Relaxed crystal structures

K2LiAlH6 (R-3m), relaxed in PBE:
{"group": "R-3m", "cell": {"a": 5.617, "c": 27.355}, "sites": [["Al", "3a", 0, 0, 0], ["Al", "3b", 0, 0, 0.5], ["Li", "6c", 0, 0, 0.4081], ["K", "6c", 0, 0, 0.127], ["K", "6c", 0, 0, 0.2868], ["H", "18h", 0.144, -0.144, 0.4607], ["H", "18h", 0.1823, -0.1823, 0.6294]]}

K2LiAlH6 (P-3m1), relaxed in r2SCAN:
{"group": "P-3m1", "cell": {"a": 5.629, "c": 4.83}, "sites": [["Al", "1a", 0, 0, 0], ["Li", "1b", 0, 0, 0.5], ["K", "2d", "1/3", "2/3", 0.7609], ["H", "6i", 0.1435, -0.1435, 0.2205]]}

KSrAlH6 (F-43m), relaxed in r2SCAN:
{"group": "F-43m", "cell": {"a": 7.642}, "sites": [["Al", "4a", 0, 0, 0], ["Sr", "4c", 0.25, 0.25, 0.25], ["K", "4d", 0.75, 0.75, 0.75], ["H", "24f", 0.2276, 0, 0]]}

K2LiAlH6 (P63mc), relaxed in r2SCAN:
{"group": "P6_3mc", "cell": {"a": 5.565, "c": 9.114}, "sites": [["Al", "2b", "1/3", "2/3", 0.6327], ["Li", "2b", "1/3", "2/3", 0.9069], ["K", "2a", 0, 0, 0.0104], ["K", "2b", "1/3", "2/3", 0.2642], ["H", "6c", 0.1894, 0.8106, 0.7513], ["H", "6c", 0.4846, 0.5154, 0.523]]}
